Relaxed crystal structures

Mg2C (Fm-3m), relaxed in r2SCAN:
{"group": "Fm-3m", "cell": {"a": 5.422}, "sites": [["Mg", "8c", 0.25, 0.25, 0.25], ["C", "4a", 0, 0, 0]]}
